Relaxed point defects in Sc4As3Te (Cmmm)

Each is one defect in a periodic cell, named by the atoms that it adds and removes. Nearby atoms may have rearranged, and its site needn't be the most stable one. Unless it was free, the lattice is the bulk crystal's, which may come from another functional.

One interstitial C atom (As24CSc32Te8), relaxed in PBEsol with the lattice free:
65
Lattice="-7.7602 0 -7.8426 7.7602 -11.0413 0 15.5204 -22.0827 15.6851" pbc="T T T"
Sc -0.028 -8.193 -5.848
Sc 2.045 -11.082 -4.006
As -1.908 -8.294 -3.856
Sc -1.791 -5.512 -3.918
As 3.883 -11.155 -2.149
Sc 3.883 -13.753 -1.967
Sc 0.033 -8.193 -2.005
As 0.014 -5.529 -1.966
Sc -0.02 -2.864 -1.968
Te 0.088 -11.046 -1.907
As 5.874 -19.316 -0.005
Sc 5.989 -16.55 -0.005
As 1.958 -13.767 -0.005
As 5.807 -13.767 -0.005
Sc 2.318 -10.862 -0.005
Sc 5.448 -10.862 -0.005
C 3.883 -8.987 -0.005
As 2.052 -8.141 -0.005
As 5.713 -8.141 -0.005
Sc 1.795 -5.382 -0.005
Te 7.848 -22.088 1.896
Te 7.677 -11.046 1.896
Sc 7.793 -19.234 1.994
As 7.774 -16.57 1.956
Sc 7.741 -13.905 1.957
Sc 3.883 -13.753 1.957
Te 3.883 -5.581 1.954
As 3.883 -11.155 2.139
Sc 3.883 -8.485 2.158
As 5.852 -19.335 3.846
Sc 5.97 -16.553 3.908
Sc 9.556 -16.553 3.924
As 5.825 -13.822 3.935
As 9.701 -13.822 3.897
Sc 9.805 -22.123 3.995
As 9.673 -19.335 3.986
Sc 5.721 -11.082 3.995
Sc 7.733 -19.234 5.838
Sc 11.643 -24.784 5.892
As 11.643 -22.115 5.91
Sc 11.643 -19.457 5.917
As 7.752 -16.57 5.876
Te 11.643 -16.602 5.888
Sc 7.785 -13.905 5.875
Sc 13.73 -27.465 7.837
As 9.689 -24.799 7.837
As 13.596 -24.799 7.837
Sc 9.833 -22.068 7.837
Sc 13.452 -22.068 7.837
As 9.651 -19.316 7.837
Sc 9.537 -16.55 7.837
As 15.512 -27.611 9.798
Sc 15.545 -24.946 9.8
Sc 11.643 -24.784 9.782
As 11.643 -22.115 9.765
Sc 11.643 -19.457 9.758
Te 11.643 -16.602 9.786
As 17.433 -30.377 11.688
As 13.585 -24.864 11.74
Sc 13.481 -22.123 11.679
Sc 17.316 -27.594 11.75
As 17.461 -24.864 11.778
Sc 19.403 -30.567 13.517
Te 19.403 -27.664 13.721
Te 15.437 -22.088 13.779
